Relaxed point defects in SrY2O4 (Pnma)

Each is one defect in a periodic cell, named by the atoms that it adds and removes. Nearby atoms may have rearranged, and its site needn't be the most stable one. Unless it was free, the lattice is the bulk crystal's, which may come from another functional.

One O vacancy (O47Sr12Y24, charge +2), loosely relaxed in r2SCAN+rVV10:
83
Lattice="10.0141 0 0 0 10.2106 0 0 0 11.8798" pbc="T T T"
O 1.246 2.548 0.236
O 1.262 5.957 0.241
O 1.246 9.368 0.235
O 4.277 5.958 0.941
O 4.347 2.431 0.967
O 4.348 9.483 0.968
Y 5.999 0.853 1.056
Y 9.24 2.565 1.345
Y 5.806 4.25 1.336
Y 9.244 5.957 1.34
Y 5.805 7.665 1.337
Y 9.24 9.349 1.345
Sr 2.426 0.852 1.667
Sr 2.482 4.254 1.781
Sr 2.481 7.662 1.779
O 7.117 5.957 2.115
O 7.103 2.504 2.167
O 7.103 9.411 2.166
O 9.884 0.852 2.589
O 9.87 4.255 2.59
O 9.872 7.659 2.589
O 4.853 4.229 3.362
O 4.855 7.684 3.365
O 2.168 2.547 3.806
O 2.136 5.958 3.845
O 2.169 9.367 3.806
Sr 7.654 0.851 4.179
Sr 7.499 4.254 4.179
Sr 7.499 7.661 4.178
Y 0.87 0.852 4.618
Y 0.783 4.264 4.618
Y 4.258 5.955 4.574
Y 0.781 7.651 4.617
Y 4.18 2.68 4.732
Y 4.18 9.238 4.731
O 9.311 2.545 5.023
O 9.282 5.957 5.029
O 9.311 9.37 5.023
O 6.238 2.532 5.656
O 6.25 5.958 5.716
O 6.238 9.383 5.656
O 3.734 0.853 6.026
O 3.718 4.244 6.135
O 3.72 7.671 6.132
O 0.778 0.852 6.875
O 0.76 4.257 6.874
O 0.761 7.657 6.874
Y 5.773 0.853 7.233
Y 9.248 2.553 7.261
Y 5.783 4.27 7.279
Y 9.235 5.957 7.279
Y 5.784 7.643 7.281
Y 9.249 9.362 7.261
Sr 2.51 5.957 7.736
Sr 2.484 2.554 7.78
Sr 2.484 9.362 7.78
O 7.883 0.852 7.979
O 7.88 4.246 8.01
O 7.881 7.669 8.01
O 5.08 2.554 8.467
O 5.123 5.957 8.509
O 5.079 9.361 8.466
O 0.12 2.555 9.321
O 0.115 5.957 9.328
O 0.12 9.36 9.321
O 2.848 0.852 9.824
O 2.867 4.251 9.812
O 2.866 7.664 9.811
Sr 7.544 2.578 10.05
Sr 7.526 5.957 10.127
Sr 7.544 9.336 10.05
Y 4.214 2.562 10.538
Y 4.213 9.353 10.538
Y 0.72 0.853 10.566
Y 0.745 4.262 10.584
Y 4.206 5.958 10.57
Y 0.745 7.653 10.584
O 5.786 0.851 10.813
O 5.728 4.236 10.967
O 5.728 7.679 10.968
O 8.628 0.852 11.71
O 8.714 4.249 11.68
O 8.714 7.665 11.681

One O vacancy (O47Sr12Y24, charge +1, atomic moments summing to 0.5 μB), loosely relaxed in r2SCAN+rVV10:
83
Lattice="10.0141 0 0 0 10.2106 0 0 0 11.8798" pbc="T T T"
O 1.256 2.552 0.233
O 1.266 5.958 0.235
O 1.257 9.363 0.233
O 4.291 2.5 0.944
O 4.268 5.957 0.929
O 4.291 9.414 0.943
Y 5.864 0.852 1.225
Y 9.242 2.558 1.33
Y 5.796 4.253 1.328
Y 9.245 5.957 1.331
Y 5.796 7.662 1.328
Y 9.242 9.357 1.33
Sr 2.441 0.852 1.716
Sr 2.483 4.252 1.785
Sr 2.483 7.662 1.785
O 7.114 2.531 2.122
O 7.121 5.957 2.1
O 7.114 9.383 2.122
O 9.873 0.852 2.589
O 9.871 4.254 2.581
O 9.872 7.66 2.581
O 4.859 4.243 3.361
O 4.86 7.672 3.362
O 2.148 2.555 3.835
O 2.131 5.957 3.849
O 2.148 9.361 3.834
Sr 7.588 0.852 4.168
Sr 7.495 4.255 4.168
Sr 7.495 7.66 4.168
Y 0.837 0.852 4.619
Y 0.786 4.26 4.616
Y 4.251 5.958 4.596
Y 0.786 7.655 4.616
Y 4.221 2.605 4.661
Y 4.221 9.31 4.661
O 9.292 2.551 5.022
O 9.276 5.957 5.025
O 9.293 9.364 5.022
O 6.261 2.549 5.688
O 6.263 5.957 5.714
O 6.261 9.366 5.688
O 3.732 0.852 6.096
O 3.735 4.228 6.128
O 3.734 7.686 6.128
O 0.761 0.852 6.872
O 0.753 4.256 6.871
O 0.753 7.658 6.871
Y 5.772 0.852 7.237
Y 9.236 2.551 7.265
Y 5.777 4.258 7.264
Y 9.231 5.957 7.276
Y 5.777 7.656 7.264
Y 9.236 9.363 7.265
Sr 2.51 2.552 7.744
Sr 2.518 5.957 7.717
Sr 2.51 9.363 7.744
O 7.882 0.852 8.008
O 7.883 4.251 8.023
O 7.883 7.664 8.023
O 5.11 2.549 8.49
O 5.117 5.957 8.497
O 5.11 9.365 8.49
O 0.124 2.555 9.317
O 0.123 5.958 9.322
O 0.124 9.36 9.317
O 2.864 0.852 9.81
O 2.873 4.253 9.798
O 2.874 7.662 9.798
Sr 7.538 2.564 10.085
Sr 7.529 5.957 10.116
Sr 7.538 9.351 10.085
Y 4.215 2.559 10.547
Y 4.215 9.356 10.548
Y 0.739 0.852 10.565
Y 0.755 4.258 10.575
Y 4.212 5.957 10.559
Y 0.755 7.657 10.575
O 5.769 0.852 10.925
O 5.738 4.247 10.957
O 5.738 7.667 10.957
O 8.694 0.852 11.681
O 8.727 4.253 11.668
O 8.727 7.661 11.668

One Y vacancy (O48Sr12Y23, charge -3), loosely relaxed in r2SCAN+rVV10:
83
Lattice="10.0141 0 0 0 10.2106 0 0 0 11.8798" pbc="T T T"
O 1.243 2.567 0.212
O 1.255 5.956 0.209
O 1.243 9.344 0.212
O 4.273 2.614 0.907
O 4.274 5.956 0.905
O 4.272 9.298 0.907
Y 9.21 2.547 1.265
Y 5.801 4.253 1.314
Y 9.248 5.955 1.314
Y 5.801 7.658 1.315
Y 9.21 9.363 1.265
Y 5.69 0.85 1.396
Sr 2.487 4.25 1.762
Sr 2.487 7.661 1.764
O 7.138 5.955 2.04
O 7.102 2.543 2.06
O 7.102 9.368 2.059
Sr 2.21 0.85 2.214
O 9.759 0.85 2.473
O 9.838 4.24 2.531
O 9.837 7.671 2.531
O 4.65 0.851 3.322
O 4.949 4.286 3.389
O 4.948 7.626 3.389
O 2.259 2.805 3.721
O 2.259 9.107 3.721
O 2.114 5.955 3.835
Sr 7.984 0.85 4.181
Sr 7.459 4.273 4.166
Sr 7.458 7.638 4.165
Y 4.239 2.565 4.611
Y 0.762 4.164 4.584
Y 4.199 5.956 4.619
Y 0.763 7.747 4.583
Y 4.239 9.346 4.609
O 9.27 5.957 5.003
O 9.117 2.78 5.097
O 9.117 9.13 5.097
O 6.252 2.573 5.729
O 6.275 5.956 5.742
O 6.252 9.338 5.73
O 3.797 0.85 6.186
O 3.76 4.266 6.189
O 3.76 7.647 6.189
O 0.803 4.257 6.882
O 0.802 7.654 6.881
O 0.756 0.851 7.133
Y 5.817 0.851 7.195
Y 9.244 5.955 7.221
Y 9.308 2.529 7.254
Y 5.793 4.244 7.254
Y 5.793 7.667 7.255
Y 9.308 9.383 7.255
Sr 2.545 2.521 7.673
Sr 2.526 5.957 7.711
Sr 2.545 9.39 7.673
O 7.904 0.851 8.004
O 7.904 4.271 8.044
O 7.904 7.64 8.043
O 5.182 2.538 8.529
O 5.151 5.955 8.514
O 5.181 9.373 8.528
O 0.159 5.955 9.287
O 0.068 2.579 9.384
O 0.068 9.332 9.384
O 2.893 0.851 9.773
O 2.889 4.251 9.794
O 2.889 7.661 9.795
Sr 7.528 2.546 10.058
Sr 7.541 5.956 10.069
Sr 7.528 9.366 10.058
Y 4.232 5.955 10.543
Y 0.778 0.85 10.56
Y 4.221 2.542 10.565
Y 0.761 4.257 10.558
Y 0.761 7.655 10.557
Y 4.22 9.37 10.565
O 5.757 4.263 10.934
O 5.756 7.649 10.934
O 5.725 0.85 10.992
O 8.729 0.85 11.58
O 8.715 4.276 11.621
O 8.715 7.635 11.621

One Y vacancy (O48Sr12Y23, charge -2, atomic moments summing to 0.8 μB), relaxed in r2SCAN+rVV10:
83
Lattice="10.0141 0 0 0 10.2106 0 0 0 11.8798" pbc="T T T"
O 1.246 2.571 0.197
O 1.256 5.955 0.172
O 1.247 9.341 0.198
O 4.263 2.603 0.919
O 4.27 5.955 0.915
O 4.263 9.308 0.92
Y 9.212 2.551 1.271
Y 5.795 4.251 1.321
Y 9.251 5.956 1.295
Y 5.795 7.66 1.321
Y 9.212 9.36 1.271
Y 5.686 0.85 1.402
Sr 2.487 4.25 1.753
Sr 2.487 7.66 1.753
O 7.144 5.955 2.029
O 7.105 2.542 2.062
O 7.105 9.369 2.062
Sr 2.22 0.85 2.236
O 9.759 0.85 2.465
O 9.84 4.25 2.528
O 9.841 7.662 2.527
O 4.687 0.851 3.351
O 4.958 4.284 3.403
O 4.958 7.627 3.403
O 2.265 2.81 3.73
O 2.265 9.102 3.729
O 2.116 5.956 3.842
Sr 7.94 0.85 4.167
Sr 7.467 4.274 4.155
Sr 7.466 7.639 4.155
Y 4.238 2.569 4.62
Y 0.771 4.169 4.579
Y 4.206 5.956 4.624
Y 0.771 7.742 4.579
Y 4.237 9.343 4.62
O 9.265 5.956 5.004
O 9.137 2.747 5.099
O 9.136 9.164 5.099
O 6.27 2.569 5.747
O 6.282 5.956 5.747
O 6.27 9.342 5.747
O 3.761 0.85 6.211
O 3.756 4.266 6.206
O 3.756 7.646 6.206
O 0.775 4.249 6.879
O 0.776 7.663 6.879
O 0.747 0.851 7.118
Y 5.797 0.85 7.214
Y 9.195 2.604 7.242
Y 9.249 5.957 7.214
Y 9.195 9.31 7.241
Y 5.782 4.256 7.259
Y 5.782 7.656 7.258
Sr 2.565 2.568 7.711
Sr 2.516 5.956 7.708
Sr 2.566 9.343 7.711
O 7.904 0.851 8.008
O 7.901 4.273 8.051
O 7.901 7.639 8.051
O 5.178 2.547 8.533
O 5.148 5.956 8.522
O 5.177 9.364 8.533
O 0.157 2.528 9.283
O 0.156 5.956 9.277
O 0.156 9.383 9.284
O 2.902 0.85 9.768
O 2.89 4.251 9.783
O 2.889 7.661 9.783
Sr 7.513 2.536 10.085
Sr 7.531 5.955 10.072
Sr 7.514 9.374 10.085
Y 0.761 4.249 10.535
Y 0.761 7.662 10.536
Y 0.807 0.85 10.594
Y 4.219 2.546 10.577
Y 4.227 5.956 10.553
Y 4.22 9.365 10.578
O 5.754 4.259 10.943
O 5.754 7.652 10.943
O 5.729 0.85 10.994
O 8.747 0.85 11.568
O 8.729 4.262 11.592
O 8.729 7.649 11.591

One interstitial Sr atom (O48Sr13Y24, charge +2), loosely relaxed in r2SCAN+rVV10:
85
Lattice="10.0141 0 0 0 10.2106 0 0 0 11.8798" pbc="T T T"
Sr 7.208 9.36 0.09
O 1.246 2.563 0.209
O 1.247 5.947 0.209
O 1.314 9.36 0.296
O 4.226 2.589 0.924
O 4.227 5.92 0.924
O 4.372 9.361 0.939
Y 9.231 2.573 1.311
Y 5.807 4.254 1.306
Y 9.231 5.936 1.31
Y 5.603 1.017 1.502
Y 5.604 7.494 1.501
Y 9.572 9.36 1.673
Sr 2.461 0.908 1.778
Sr 2.444 4.254 1.778
Sr 2.462 7.602 1.778
O 7.102 2.549 2.107
O 7.101 5.96 2.106
O 7.249 9.36 2.335
O 9.997 0.979 2.61
O 9.845 4.255 2.568
O 9.998 7.53 2.609
O 4.736 0.879 3.409
O 4.871 4.255 3.352
O 4.735 7.63 3.409
O 2.079 9.36 3.742
O 2.125 2.601 3.846
O 2.125 5.909 3.845
Sr 7.52 0.859 4.225
Sr 7.463 4.255 4.17
Sr 7.52 7.65 4.225
Y 0.879 0.903 4.643
Y 4.197 2.606 4.648
Y 0.744 4.254 4.607
Y 4.197 5.904 4.648
Y 0.88 7.607 4.643
Y 4.165 9.36 4.621
O 9.347 9.36 4.904
O 9.276 2.541 5.029
O 9.277 5.969 5.029
O 6.232 2.577 5.704
O 6.232 5.932 5.704
O 6.194 9.36 5.657
O 3.651 0.851 6.144
O 3.651 7.659 6.144
O 3.714 4.255 6.202
O 0.768 0.857 6.867
O 0.736 4.255 6.873
O 0.769 7.652 6.867
Y 9.364 9.36 7.1
Y 5.692 0.884 7.156
Y 5.692 7.625 7.156
Y 9.215 2.57 7.261
Y 5.76 4.254 7.283
Y 9.215 5.939 7.262
Sr 2.487 2.563 7.734
Sr 2.487 5.946 7.734
O 7.869 0.831 7.788
O 7.87 7.679 7.786
Sr 2.527 9.36 7.769
O 7.873 4.254 8.039
O 5.147 2.528 8.518
O 5.147 5.981 8.518
O 5.177 9.359 8.487
O 0.081 2.524 9.328
O 0.08 5.985 9.328
O 0.086 9.36 9.274
Sr 7.503 9.359 9.367
O 2.879 0.834 9.812
O 2.864 4.255 9.778
O 2.879 7.676 9.811
Sr 7.512 2.563 10.106
Sr 7.512 5.947 10.106
Y 4.205 2.558 10.529
Y 4.204 5.952 10.529
Y 0.744 0.84 10.57
Y 0.738 4.255 10.553
Y 0.744 7.669 10.57
Y 4.204 9.359 10.562
O 5.732 4.255 10.948
O 5.774 0.854 10.985
O 5.775 7.655 10.985
O 8.789 0.84 11.708
O 8.695 4.254 11.658
O 8.788 7.67 11.708

One interstitial Y atom (O48Sr12Y25, charge +3), loosely relaxed in r2SCAN+rVV10:
85
Lattice="10.0141 0 0 0 10.2106 0 0 0 11.8798" pbc="T T T"
O 1.255 6.096 0.141
O 1.254 9.215 0.139
O 1.344 2.552 0.23
O 4.117 6.074 0.868
O 4.116 9.239 0.868
O 4.286 2.552 0.951
Y 9.304 2.552 1.334
Y 9.265 5.975 1.321
Y 5.811 7.657 1.325
Y 9.265 9.339 1.321
Y 5.82 0.87 1.375
Y 5.82 4.234 1.376
Sr 2.512 0.858 1.798
Sr 2.511 4.246 1.798
O 7.149 2.552 2.086
O 7.128 5.966 2.054
O 7.128 9.348 2.054
O 9.98 0.808 2.534
O 9.979 4.296 2.535
Sr 2.528 7.658 2.567
O 9.934 7.657 2.615
O 4.851 0.813 3.358
O 4.851 4.292 3.358
O 4.859 7.658 3.413
O 2.15 2.552 3.84
O 2.153 5.98 4.132
Sr 7.483 7.658 4.117
O 2.153 9.336 4.132
Sr 7.533 0.859 4.17
Sr 7.533 4.245 4.169
Y 0.807 0.869 4.63
Y 4.255 2.553 4.61
Y 0.808 4.237 4.63
Y 4.331 5.925 4.753
Y 0.647 7.657 4.802
Y 4.332 9.39 4.753
O 9.279 2.552 5.008
O 9.248 5.945 5.018
O 9.249 9.37 5.018
O 6.304 2.551 5.681
O 6.381 5.952 5.749
O 6.382 9.363 5.75
O 3.793 0.879 6.192
O 3.793 4.225 6.192
O 3.837 7.657 6.255
O 0.75 0.84 6.857
O 0.75 4.264 6.857
O 0.684 7.658 7.005
Y 5.828 0.908 7.246
Y 5.828 4.195 7.245
Y 9.142 5.898 7.244
Y 9.141 9.418 7.243
Y 9.287 2.552 7.282
Y 5.879 7.658 7.265
Sr 2.558 2.552 7.72
Sr 2.497 5.938 7.663
Sr 2.498 9.377 7.663
O 7.901 0.901 8.052
O 7.901 4.203 8.052
O 7.962 7.657 8.178
O 5.275 5.933 8.462
O 5.273 9.382 8.462
O 5.181 2.552 8.568
O 0.199 2.552 9.323
O 0.045 5.802 9.264
O 0.045 9.513 9.264
O 2.785 7.657 9.737
O 2.926 0.842 9.785
O 2.926 4.263 9.785
Sr 7.577 2.552 10.112
Sr 7.562 5.885 10.113
Sr 7.559 9.429 10.112
Y 0.375 7.658 10.182
Y 4.438 5.785 10.365
Y 4.436 9.529 10.366
Y 0.802 0.874 10.571
Y 4.205 2.551 10.59
Y 0.802 4.231 10.571
O 5.791 0.877 11
O 5.792 4.227 11
O 5.642 7.656 10.95
O 8.685 7.657 11.589
O 8.807 0.849 11.682
O 8.807 4.254 11.681
Y 2.753 7.655 11.829

One interstitial Y atom (O48Sr12Y25, charge +2, atomic moments summing to 0.8 μB), loosely relaxed in r2SCAN+rVV10:
85
Lattice="10.0141 0 0 0 10.2106 0 0 0 11.8798" pbc="T T T"
Y 2.744 7.658 0.045
O 1.238 6.035 0.128
O 1.241 9.279 0.132
O 1.33 2.553 0.223
O 4.275 2.552 0.947
O 4.153 5.96 0.851
O 4.155 9.357 0.851
Y 9.286 2.552 1.325
Y 9.268 5.975 1.314
Y 5.774 7.657 1.328
Y 9.267 9.34 1.315
Y 5.802 0.858 1.355
Y 5.803 4.245 1.355
Sr 2.5 0.866 1.792
Sr 2.499 4.242 1.792
O 7.145 2.552 2.088
O 7.13 5.97 2.06
O 7.13 9.344 2.061
O 9.958 0.817 2.543
O 9.958 4.287 2.544
Sr 2.586 7.659 2.6
O 9.94 7.657 2.602
O 4.859 0.817 3.369
O 4.857 4.288 3.368
O 4.878 7.658 3.429
O 2.147 2.551 3.853
O 2.155 5.966 4.139
Sr 7.477 7.657 4.115
O 2.155 9.349 4.141
Sr 7.527 0.858 4.154
Sr 7.528 4.245 4.153
Y 0.797 0.866 4.63
Y 4.256 2.553 4.614
Y 0.799 4.238 4.63
Y 4.332 5.917 4.765
Y 0.646 7.657 4.772
Y 4.332 9.399 4.766
O 9.275 2.552 5.009
O 9.243 5.945 5.015
O 9.243 9.369 5.015
O 6.304 2.552 5.683
O 6.375 5.948 5.746
O 6.375 9.367 5.747
O 3.795 0.879 6.199
O 3.795 4.225 6.198
O 3.829 7.657 6.254
O 0.751 0.841 6.857
O 0.751 4.262 6.856
O 0.694 7.657 6.978
Y 9.151 5.908 7.246
Y 9.152 9.406 7.247
Y 5.833 0.904 7.251
Y 9.279 2.552 7.278
Y 5.832 4.199 7.25
Y 5.868 7.657 7.266
Sr 2.556 2.552 7.722
Sr 2.492 5.942 7.673
Sr 2.494 9.372 7.673
O 7.905 0.895 8.047
O 7.905 4.209 8.047
O 7.945 7.657 8.134
O 5.273 5.934 8.464
O 5.274 9.381 8.465
O 5.177 2.552 8.555
O 0.191 2.551 9.309
O 0.051 5.827 9.262
O 0.053 9.487 9.263
O 2.922 0.85 9.765
O 2.922 4.253 9.764
O 2.819 7.656 9.755
Sr 7.573 2.552 10.111
Sr 7.57 5.904 10.111
Sr 7.57 9.409 10.11
Y 0.473 7.656 10.257
Y 4.406 5.808 10.383
Y 4.407 9.506 10.384
Y 0.797 0.868 10.563
Y 4.214 2.552 10.585
Y 0.797 4.235 10.562
O 5.804 0.881 10.972
O 5.802 4.224 10.974
O 5.659 7.657 10.967
O 8.694 7.657 11.606
O 8.796 0.853 11.673
O 8.796 4.249 11.673

O in place of one Sr atom (O49Sr11Y24, charge -3, atomic moments summing to 0.9 μB), loosely relaxed in r2SCAN+rVV10:
84
Lattice="10.0141 0 0 0 10.2106 0 0 0 11.8798" pbc="T T T"
O 1.202 2.648 0.128
O 1.267 5.951 0.146
O 1.2 9.26 0.088
O 4.316 2.649 0.847
O 4.338 9.252 0.82
O 4.293 5.949 0.877
Y 9.233 2.537 1.272
Y 5.825 4.26 1.267
Y 9.281 5.96 1.266
Y 5.837 7.659 1.265
Y 9.287 9.387 1.298
Y 5.558 0.842 1.364
Sr 2.504 7.73 1.615
Sr 2.476 4.037 1.762
O 7.102 2.551 2.01
O 7.118 9.372 1.995
O 7.166 5.953 2.061
O 9.895 4.246 2.517
O 9.812 7.651 2.539
O 9.607 0.878 2.621
O 4.921 4.253 3.348
O 4.899 7.685 3.348
O 2.08 9.374 3.296
O 5.007 0.856 3.485
O 2.136 5.992 3.871
O 2.137 2.655 3.987
Sr 7.506 0.86 4.089
Sr 7.495 4.262 4.114
Sr 7.493 7.687 4.11
Y 0.845 0.864 4.462
Y 4.265 2.565 4.624
Y 0.77 4.303 4.593
Y 4.261 5.969 4.574
Y 0.802 7.729 4.57
Y 4.145 9.377 4.592
O 9.253 2.624 4.977
O 9.245 5.98 4.973
O 9.201 9.353 4.979
O 2.034 9.404 5.316
O 6.335 2.599 5.717
O 6.332 5.954 5.692
O 6.234 9.355 5.693
O 3.839 0.987 6.22
O 3.78 4.284 6.168
O 3.836 7.554 6.18
O 0.697 0.959 6.824
O 0.746 4.29 6.842
O 0.711 7.594 6.884
Y 5.808 0.86 7.219
Y 9.224 2.566 7.211
Y 5.793 4.266 7.241
Y 9.205 5.983 7.214
Y 5.8 7.673 7.221
Y 9.283 9.399 7.213
Sr 2.521 9.389 7.641
Sr 2.5 2.562 7.666
Sr 2.536 5.972 7.662
O 7.914 0.851 8.007
O 7.892 4.269 8.032
O 7.914 7.703 8.011
O 5.236 2.563 8.52
O 5.189 5.966 8.5
O 5.181 9.371 8.488
O 0.19 9.409 9.247
O 0.144 2.537 9.273
O 0.072 5.946 9.27
O 2.92 0.87 9.719
O 2.89 4.258 9.723
O 2.889 7.646 9.739
Sr 7.547 2.543 10.07
Sr 7.529 5.959 10.052
Sr 7.548 9.382 10.078
Y 4.241 2.554 10.515
Y 0.753 4.255 10.504
Y 4.223 5.954 10.522
Y 0.74 7.666 10.472
Y 4.23 9.363 10.505
Y 0.853 0.86 10.618
O 5.746 0.852 10.946
O 5.77 4.276 10.894
O 5.773 7.641 10.885
O 8.801 0.853 11.594
O 8.706 4.269 11.609
O 8.718 7.652 11.601

O in place of one Y atom (O49Sr12Y23, charge +1, atomic moments summing to 1.7 μB), loosely relaxed in r2SCAN+rVV10:
84
Lattice="10.0141 0 0 0 10.2106 0 0 0 11.8798" pbc="T T T"
O 1.264 5.955 0.178
O 1.274 2.774 0.344
O 1.275 9.135 0.342
O 4.292 2.524 0.913
O 4.25 5.954 0.921
O 4.292 9.383 0.914
Y 9.249 2.585 1.309
Y 5.786 4.248 1.331
Y 9.249 5.954 1.313
Y 5.787 7.66 1.331
Y 9.249 9.323 1.309
Y 5.837 0.849 1.356
Sr 2.364 0.849 1.491
Sr 2.509 4.265 1.838
Sr 2.509 7.645 1.839
O 7.134 2.595 2.144
O 7.14 5.953 2.054
O 7.134 9.312 2.144
O 9.921 0.849 2.482
O 9.833 4.276 2.607
O 9.832 7.632 2.607
O 4.986 0.849 3.417
O 4.872 4.271 3.379
O 4.873 7.638 3.379
O 2.142 2.574 3.87
O 2.124 5.954 3.913
O 2.142 9.335 3.87
Sr 7.496 0.847 4.143
Sr 7.504 4.265 4.142
Sr 7.505 7.642 4.142
Y 0.838 0.85 4.528
Y 4.269 2.548 4.603
Y 0.793 4.254 4.64
Y 0.792 7.655 4.64
Y 4.269 9.36 4.603
Y 4.255 5.954 4.659
O 9.27 2.541 4.968
O 9.271 9.368 4.969
O 9.314 5.954 5.092
O 6.335 2.563 5.746
O 6.309 5.953 5.745
O 6.335 9.345 5.746
O 3.76 0.849 6.152
O 3.76 4.242 6.194
O 3.76 7.667 6.194
O 0.712 0.849 6.805
O 0.721 4.166 6.944
O 0.721 7.742 6.943
Y 9.167 2.514 7.129
Y 9.167 9.393 7.13
Y 5.767 0.849 7.26
Y 5.796 4.254 7.265
Y 9.25 5.954 7.337
Y 5.796 7.655 7.265
Sr 2.562 2.513 7.685
Sr 2.561 9.397 7.687
Sr 2.536 5.955 7.752
O 7.889 0.849 7.992
O 7.948 4.206 8.093
O 7.947 7.702 8.093
O 5.192 2.556 8.537
O 5.174 5.954 8.53
O 5.192 9.351 8.538
O 0.182 5.954 9.341
O 0.141 2.034 9.398
O 0.144 9.873 9.396
O 3.039 0.85 9.669
O 2.868 4.237 9.76
O 2.87 7.672 9.761
O 0.581 0.849 10.008
Sr 7.455 2.561 10.061
Sr 7.535 5.953 10.134
Sr 7.454 9.347 10.06
Y 4.182 2.579 10.557
Y 0.801 4.217 10.629
Y 4.221 5.954 10.564
Y 0.801 7.691 10.629
Y 4.181 9.331 10.558
O 5.83 0.848 10.935
O 5.729 4.254 10.957
O 5.728 7.654 10.957
O 8.749 4.227 11.606
O 8.749 7.68 11.605
O 8.203 0.848 11.81

O in place of one Y atom (O49Sr12Y23, charge -1), loosely relaxed in r2SCAN+rVV10:
84
Lattice="10.0141 0 0 0 10.2106 0 0 0 11.8798" pbc="T T T"
O 1.238 2.584 0.168
O 1.246 5.96 0.162
O 1.239 9.335 0.193
O 4.251 2.605 0.914
O 4.27 5.962 0.911
O 4.268 9.302 0.904
Y 9.209 2.571 1.252
Y 5.785 4.251 1.315
Y 9.261 5.981 1.3
Y 5.802 7.661 1.299
Y 9.215 9.389 1.275
Y 5.66 0.853 1.378
Sr 2.472 4.25 1.738
Sr 2.506 7.668 1.689
O 7.102 2.547 2.047
O 7.151 5.963 2.028
O 7.105 9.379 2.045
Sr 2.193 0.854 2.25
O 9.738 0.877 2.473
O 9.852 4.267 2.513
O 9.772 7.715 2.621
O 4.764 0.861 3.377
O 4.968 4.281 3.405
O 5.041 7.619 3.422
O 2.267 2.808 3.729
O 2.344 9.059 3.658
O 2.115 5.968 3.852
Sr 7.782 0.994 4.1
Sr 7.453 4.339 4.142
Sr 7.488 7.653 4.101
Y 4.24 2.572 4.626
Y 0.757 4.147 4.559
Y 4.222 5.95 4.608
Y 0.889 7.685 4.574
Y 4.286 9.341 4.596
O 9.269 6.036 4.993
O 9.08 2.813 5.077
O 9.458 9.66 5.183
O 0.746 0.172 5.424
O 6.289 5.964 5.742
O 6.458 9.329 5.736
O 6.277 2.562 5.754
O 3.787 0.817 6.192
O 3.755 4.267 6.202
O 3.746 7.66 6.174
O 0.68 0.751 6.809
O 0.753 4.252 6.847
O 0.703 7.68 6.848
Y 5.798 0.852 7.228
Y 9.153 2.605 7.215
Y 9.236 5.931 7.205
Y 5.768 4.247 7.262
Y 5.774 7.645 7.257
Y 9.128 9.271 7.411
Sr 2.532 2.556 7.688
Sr 2.508 5.947 7.705
Sr 2.543 9.332 7.665
O 7.902 0.852 8.068
O 7.895 4.253 8.057
O 7.875 7.604 8.091
O 5.169 2.538 8.529
O 5.138 5.957 8.509
O 5.165 9.357 8.512
O 0.265 2.495 9.178
O 0.165 5.962 9.251
O 0.157 9.383 9.283
O 2.885 0.842 9.728
O 2.879 4.254 9.753
O 2.873 7.659 9.766
Sr 7.481 2.539 10.088
Sr 7.523 5.951 10.083
Sr 7.464 9.382 10.163
Y 0.745 4.239 10.496
Y 4.216 5.952 10.54
Y 0.75 7.654 10.537
Y 0.806 0.858 10.597
Y 4.188 2.545 10.568
Y 4.188 9.366 10.554
O 5.734 4.253 10.936
O 5.739 7.653 10.929
O 5.708 0.851 10.979
O 8.739 0.867 11.561
O 8.731 4.272 11.58
O 8.722 7.656 11.612

O in place of one Y atom (O49Sr12Y23, charge -3), loosely relaxed in r2SCAN+rVV10:
84
Lattice="10.0141 0 0 0 10.2106 0 0 0 11.8798" pbc="T T T"
O 1.235 2.568 0.224
O 1.232 5.96 0.193
O 1.225 9.34 0.185
O 4.252 2.622 0.911
O 4.26 5.96 0.898
O 4.252 9.297 0.889
Y 9.199 9.368 1.249
Y 9.191 2.555 1.26
Y 5.793 4.254 1.315
Y 9.231 5.965 1.311
Y 5.785 7.676 1.313
Y 5.664 0.852 1.395
Sr 2.457 7.608 1.622
Sr 2.478 4.268 1.758
O 7.123 5.964 2.029
O 7.091 9.383 2.044
O 7.088 2.541 2.06
Sr 2.191 0.908 2.226
O 9.754 0.851 2.467
O 9.823 4.249 2.529
O 9.824 7.686 2.529
O 4.61 0.861 3.322
O 4.951 4.3 3.389
O 4.961 7.65 3.4
O 2.318 8.978 3.478
O 2.263 2.851 3.713
O 2.101 5.977 3.831
Sr 7.432 7.64 4.149
Sr 7.991 0.854 4.188
Sr 7.453 4.279 4.161
Y 4.232 2.586 4.627
Y 0.758 4.18 4.584
Y 4.191 5.976 4.602
Y 0.724 7.747 4.602
Y 4.262 9.38 4.649
O 1.98 9.778 4.701
O 9.271 5.978 4.997
O 9.117 2.793 5.092
O 9.056 9.104 5.112
O 6.262 2.596 5.73
O 6.28 5.969 5.741
O 6.227 9.368 5.731
O 3.845 0.939 6.237
O 3.757 4.29 6.189
O 3.763 7.648 6.173
O 0.793 4.275 6.879
O 0.78 7.649 6.898
O 0.741 0.872 7.143
Y 5.824 0.879 7.217
Y 9.226 5.968 7.22
Y 9.302 2.543 7.252
Y 5.79 4.264 7.25
Y 5.791 7.678 7.253
Y 9.293 9.399 7.254
Sr 2.535 9.425 7.575
Sr 2.541 2.545 7.682
Sr 2.519 5.972 7.705
O 7.909 0.866 8.016
O 7.896 4.282 8.044
O 7.893 7.656 8.051
O 5.145 5.972 8.508
O 5.184 9.383 8.526
O 5.207 2.567 8.55
O 0.135 5.95 9.285
O 0.062 2.592 9.383
O 0.034 9.348 9.381
O 2.885 0.868 9.762
O 2.879 4.257 9.792
O 2.872 7.659 9.797
Sr 7.521 2.561 10.06
Sr 7.528 5.962 10.067
Sr 7.509 9.377 10.062
Y 0.771 0.857 10.547
Y 4.23 5.96 10.529
Y 0.731 7.665 10.519
Y 4.199 9.377 10.541
Y 4.215 2.549 10.565
Y 0.752 4.261 10.558
O 5.747 4.274 10.939
O 5.743 7.654 10.929
O 5.711 0.859 10.994
O 8.724 0.862 11.578
O 8.706 4.283 11.625
O 8.702 7.638 11.613
